Relaxed point defects in Ga12As2SbP9 (Cm)

Each is one defect in a periodic cell, named by the atoms that it adds and removes. Nearby atoms may have rearranged, and its site needn't be the most stable one. Unless it was free, the lattice is the bulk crystal's, which may come from another functional.

Ga in place of one Sb atom (As16Ga97P72Sb7, charge -1, atomic moments summing to 0.6 μB), relaxed in r2SCAN+rVV10:
192
Lattice="-0.0034 -7.7842 12.8572 -0.0034 7.7842 12.8572 -20.2347 0 0.0053" pbc="T T T"
Ga -4.55 0.001 0.027
Ga -11.138 0.004 2.334
As -17.972 -0.001 2.387
P -4.531 -0.002 2.42
Ga -5.581 -1.944 3.237
Ga -15.735 0 3.227
Ga -5.586 1.938 3.236
Ga -18.996 -1.955 3.348
Ga -9.023 -0.007 3.332
Ga -18.997 1.954 3.347
Ga -12.547 -1.65 3.361
Ga -2.414 -0.001 3.352
Ga -12.552 1.646 3.361
P -5.628 -1.947 5.626
P -15.744 0.001 5.622
P -5.629 1.944 5.624
P -19.091 -1.946 5.696
P -12.414 -1.924 5.698
P -8.974 -0.003 5.699
P -2.292 -0.001 5.695
P -19.091 1.947 5.695
P -12.414 1.919 5.702
Ga -11.244 -3.878 6.406
Ga -1.127 -1.947 6.416
Ga -1.126 1.946 6.415
Ga -11.245 3.874 6.408
Ga -17.961 -3.889 6.465
Ga -4.546 -3.89 6.456
Ga -14.646 -1.935 6.466
Ga -7.858 -1.936 6.466
Ga -17.962 0.001 6.463
Ga -11.23 -0.002 6.455
Ga -4.543 -0.001 6.452
Ga -14.646 1.937 6.467
Ga -7.858 1.932 6.464
Ga -17.961 3.892 6.464
Ga -4.547 3.888 6.455
P -17.953 -3.889 8.838
P -11.219 -3.887 8.776
P -4.528 -3.894 8.825
P -14.639 -1.942 8.836
P -7.842 -1.949 8.842
P -1.101 -1.944 8.783
P -17.955 0.002 8.837
P -11.215 -0.001 8.818
P -4.529 0 8.822
P -14.637 1.946 8.837
P -7.843 1.949 8.84
P -1.1 1.947 8.783
P -17.953 3.894 8.838
P -11.219 3.889 8.778
P -4.528 3.892 8.823
Ga -2.264 -3.891 9.505
Ga -12.373 -1.949 9.527
Ga -2.265 0.002 9.505
Ga -12.372 1.95 9.526
Ga -2.264 3.893 9.504
Ga -8.979 -3.894 9.605
Ga -19.087 -1.944 9.597
Ga -8.968 0.001 9.605
Ga -19.087 1.948 9.597
Ga -8.978 3.894 9.603
Ga -5.618 -5.84 9.663
Ga -15.718 -3.893 9.664
Ga -5.616 -1.948 9.664
Ga -15.723 0.002 9.669
Ga -5.616 1.947 9.663
Ga -15.718 3.897 9.664
Ga -5.618 5.838 9.663
As -12.394 -5.877 11.916
As -2.291 -3.887 11.934
As -2.291 0.005 11.935
As -2.291 3.897 11.934
As -12.394 5.877 11.916
P -19.074 -5.833 11.966
P -8.966 -3.907 11.974
As -12.395 -1.96 11.96
P -19.072 -1.943 11.97
P -8.955 0 11.974
P -19.072 1.951 11.969
As -12.397 1.962 11.959
P -8.965 3.906 11.973
P -19.074 5.842 11.966
P -5.639 -5.838 12.05
P -15.741 -3.9 12.052
P -5.637 -1.947 12.052
P -15.741 0.002 12.056
P -5.638 1.948 12.051
P -15.742 3.906 12.053
P -5.638 5.839 12.05
Ga -1.072 -5.832 12.672
Ga -11.201 -3.932 12.696
Ga -1.072 -1.94 12.676
Ga -11.188 0.003 12.685
Ga -1.071 1.953 12.676
Ga -11.201 3.933 12.691
Ga -1.072 5.844 12.672
Ga -7.886 -5.865 12.795
Ga -17.982 -3.89 12.783
Ga -7.886 -1.958 12.783
Ga -17.983 0.004 12.784
Ga -7.886 1.958 12.782
Ga -17.983 3.899 12.783
Ga -7.885 5.863 12.794
Ga -14.641 -5.847 12.883
Ga -4.555 -3.895 12.885
Ga -14.662 -1.953 12.889
Ga -4.556 0.001 12.886
Ga -14.663 1.957 12.887
Ga -4.554 3.896 12.885
Ga -14.641 5.852 12.884
As -17.932 -3.893 15.249
As -7.854 -1.966 15.245
As -7.853 1.958 15.245
As -17.93 3.893 15.249
P -14.671 -5.858 15.276
As -7.816 -5.891 15.255
Sb -1.131 -5.832 15.25
Sb -11.277 -4.081 15.277
P -4.552 -3.892 15.277
P -14.652 -1.959 15.28
Sb -1.125 -1.943 15.256
As -17.916 0.001 15.25
Sb -11.256 -0.002 15.261
P -4.571 -0.002 15.279
Sb -1.124 1.939 15.255
P -14.65 1.962 15.279
P -4.549 3.887 15.276
Sb -11.275 4.078 15.272
Sb -1.131 5.83 15.25
P -14.667 5.859 15.277
As -7.812 5.881 15.256
Ga -15.686 -3.908 16.1
Ga -5.611 -1.957 16.093
Ga -15.669 0.002 16.1
Ga -5.609 1.952 16.093
Ga -15.684 3.91 16.102
Ga -8.884 -3.944 16.179
Ga -2.433 -3.889 16.209
Ga -12.511 -2.029 16.183
Ga -18.983 -1.943 16.202
Ga -8.882 -0.004 16.194
Ga -2.442 -0.003 16.207
Ga -18.983 1.944 16.202
Ga -12.508 2.023 16.183
Ga -8.884 3.934 16.179
Ga -2.43 3.884 16.209
P -15.739 -3.902 18.485
P -8.978 -3.905 18.536
P -12.407 -1.959 18.533
P -19.092 -1.946 18.549
P -5.635 -1.949 18.48
P -15.737 0 18.483
P -8.972 -0.002 18.541
P -19.092 1.949 18.55
P -5.634 1.946 18.48
P -12.408 1.956 18.532
P -15.739 3.903 18.487
P -8.977 3.901 18.536
P -2.301 -3.893 18.552
P -2.297 -0.001 18.55
P -2.301 3.891 18.552
Ga -14.65 -1.952 19.305
Ga -7.863 -1.958 19.315
Ga -1.13 -1.948 19.272
Ga -17.965 0.002 19.317
Ga -11.247 -0.001 19.257
Ga -4.549 -0.002 19.31
Ga -1.13 1.947 19.272
Ga -14.65 1.953 19.306
Ga -7.863 1.955 19.316
P -1.103 -1.945 21.639
P -11.22 0 21.619
P -1.103 1.947 21.639
P -14.643 -1.944 21.671
P -7.848 -1.948 21.687
P -17.957 0.002 21.689
P -4.533 -0.001 21.677
P -14.642 1.948 21.672
P -7.848 1.948 21.688
Ga -12.378 -1.943 22.36
Ga -2.268 0.001 22.361
Ga -12.377 1.945 22.36
Ga -19.089 -1.944 22.452
Ga -15.722 0.002 22.514
Ga -8.979 0 22.455
Ga -19.09 1.947 22.452
P -8.987 -0.001 24.808
As -2.294 0.005 24.79
P -15.75 0.002 24.899
Ga -17.988 0.005 25.636
Ga -11.186 0 25.69

Ga in place of one As atom (As15Ga97P72Sb8, charge -2), relaxed in r2SCAN+rVV10:
192
Lattice="-0.0034 -7.7842 12.8572 -0.0034 7.7842 12.8572 -20.2347 0 0.0053" pbc="T T T"
Ga -4.54 -0.002 0.019
As -17.939 0.001 2.379
Sb -11.234 -0.002 2.403
P -4.538 -0.004 2.414
Ga -15.706 -0.001 3.241
Ga -5.565 1.953 3.23
Ga -18.993 -1.95 3.332
Ga -8.857 -0.004 3.342
Ga -18.993 1.951 3.332
Ga -12.54 -1.948 3.357
Ga -2.411 -0.002 3.354
Ga -12.541 1.943 3.357
P -5.627 -1.959 5.611
P -15.744 -0.001 5.627
P -5.628 1.95 5.612
P -19.086 -1.947 5.676
P -12.41 -1.946 5.7
P -8.973 -0.004 5.689
P -2.295 -0.001 5.693
P -19.086 1.947 5.676
P -12.411 1.943 5.7
Ga -1.124 -1.957 6.411
Ga -11.239 -0.001 6.421
Ga -4.555 -0.004 6.443
Ga -1.124 1.957 6.41
Ga -17.971 -3.89 6.467
Ga -4.535 -3.893 6.468
Ga -7.845 -1.951 6.462
Ga -14.658 -1.945 6.46
Ga -17.977 0 6.464
Ga -14.659 1.943 6.461
Ga -7.845 1.943 6.462
Ga -17.971 3.89 6.467
Ga -4.536 3.884 6.47
P -1.103 -1.938 8.747
P -1.101 1.936 8.746
P -17.957 -3.887 8.837
P -11.221 -3.895 8.785
P -4.52 -3.88 8.83
P -7.836 -1.95 8.832
P -14.647 -1.946 8.827
P -17.97 -0.001 8.834
P -11.219 -0.002 8.787
P -4.525 -0.004 8.78
P -14.645 1.943 8.828
P -7.835 1.944 8.833
P -17.958 3.889 8.838
P -11.221 3.893 8.785
P -4.519 3.872 8.832
Ga -2.247 -3.872 9.519
Ga -12.383 -1.948 9.508
Ga -12.381 1.945 9.507
Ga -2.246 3.868 9.519
Ga -8.97 -3.892 9.594
Ga -19.117 -1.948 9.606
Ga -8.965 -0.003 9.593
Ga -2.268 -0.003 9.577
Ga -19.116 1.947 9.603
Ga -8.97 3.883 9.594
Ga -5.592 -5.831 9.66
Ga -15.734 -3.895 9.664
Ga -5.596 -1.923 9.673
Ga -15.748 -0.001 9.663
Ga -5.594 1.914 9.675
Ga -15.734 3.893 9.663
Ga -5.591 5.822 9.66
As -12.405 -5.854 11.936
As -2.26 -3.877 11.943
As -12.405 -1.945 11.939
Ga -2.323 0.009 11.921
As -12.404 1.946 11.937
As -2.259 3.889 11.943
As -12.408 5.854 11.936
P -19.078 -5.831 11.97
P -5.621 -5.832 12.049
P -8.979 -3.903 11.964
P -19.052 -1.969 11.972
P -8.956 -0.002 11.966
P -19.055 1.974 11.97
P -8.981 3.897 11.964
P -19.079 5.837 11.969
P -5.621 5.828 12.048
P -15.726 -3.903 12.052
P -5.658 -1.934 12.056
P -15.751 0.002 12.053
P -5.658 1.931 12.057
P -15.73 3.904 12.052
Ga -1.086 -1.849 12.611
Ga -1.084 1.865 12.61
Ga -1.091 -5.824 12.661
Ga -11.201 -3.902 12.676
Ga -11.182 0 12.675
Ga -11.203 3.904 12.675
Ga -1.092 5.842 12.66
Ga -7.862 -5.835 12.772
Ga -17.975 -3.886 12.773
Ga -7.872 -1.964 12.772
Ga -18.012 0.003 12.767
Ga -7.872 1.96 12.772
Ga -17.979 3.892 12.775
Ga -7.863 5.827 12.772
Ga -14.661 -5.847 12.886
Ga -4.531 -3.864 12.86
Ga -14.669 -1.943 12.884
Ga -4.473 -0.004 12.884
Ga -14.667 1.946 12.885
Ga -4.53 3.861 12.862
Ga -14.663 5.847 12.886
As -7.816 -5.839 15.241
Sb -1.134 -5.836 15.242
As -17.94 -3.884 15.243
As -7.819 -1.951 15.245
Sb -1.126 -1.969 15.213
As -17.957 -0.002 15.248
As -7.82 1.943 15.245
Sb -1.127 1.959 15.215
As -17.94 3.884 15.245
As -7.818 5.83 15.24
Sb -1.135 5.834 15.242
P -14.665 -5.84 15.281
Sb -11.244 -3.895 15.258
P -4.543 -3.888 15.266
P -14.669 -1.944 15.28
Sb -11.243 -0.001 15.257
P -4.567 -0.005 15.299
P -14.67 1.942 15.281
Sb -11.244 3.89 15.258
P -4.543 3.88 15.267
P -14.665 5.839 15.281
Ga -15.71 -3.892 16.099
Ga -5.575 -1.944 16.107
Ga -15.725 -0.002 16.097
Ga -5.575 1.934 16.107
Ga -15.709 3.891 16.099
Ga -5.571 5.823 16.086
Ga -8.868 -3.893 16.203
Ga -2.421 -3.881 16.213
Ga -19.025 -1.948 16.211
Ga -12.546 -1.946 16.21
Ga -8.869 -0.004 16.201
Ga -2.415 -0.006 16.174
Ga -19.023 1.945 16.211
Ga -12.547 1.942 16.21
Ga -8.869 3.884 16.204
Ga -2.42 3.874 16.212
P -15.743 -3.894 18.486
P -5.626 -1.956 18.492
P -15.75 -0.002 18.486
P -8.973 -0.005 18.55
P -2.295 -0.002 18.531
P -5.626 1.946 18.492
P -15.743 3.892 18.486
P -2.301 3.886 18.549
P -8.979 -3.893 18.551
P -2.303 -3.888 18.55
P -19.096 -1.948 18.56
P -12.413 -1.946 18.553
P -19.096 1.948 18.56
P -12.414 1.943 18.553
P -8.979 3.885 18.552
Ga -11.247 -3.894 19.277
Ga -7.844 -1.951 19.326
Ga -14.661 -1.946 19.314
Ga -1.138 -1.942 19.278
Ga -17.979 0 19.327
Ga -11.241 -0.002 19.274
Ga -4.533 -0.005 19.313
Ga -14.662 1.944 19.314
Ga -7.845 1.941 19.325
Ga -1.138 1.94 19.278
Ga -11.247 3.889 19.277
P -1.11 -1.951 21.644
P -11.217 -0.002 21.64
P -1.109 1.949 21.643
P -7.839 -1.954 21.698
P -14.648 -1.945 21.68
P -17.964 0.001 21.698
P -4.527 -0.004 21.683
P -14.646 1.944 21.68
P -7.839 1.945 21.697
Ga -12.385 -1.944 22.363
Ga -2.259 0 22.364
Ga -12.383 1.941 22.363
Ga -19.1 -1.949 22.454
Ga -15.738 0.001 22.518
Ga -8.966 -0.004 22.451
Ga -19.101 1.952 22.455
P -8.945 -0.003 24.821
As -2.288 0.008 24.787
P -15.756 0.002 24.907
Ga -11.172 0 25.535
Ga -18.006 0.003 25.628
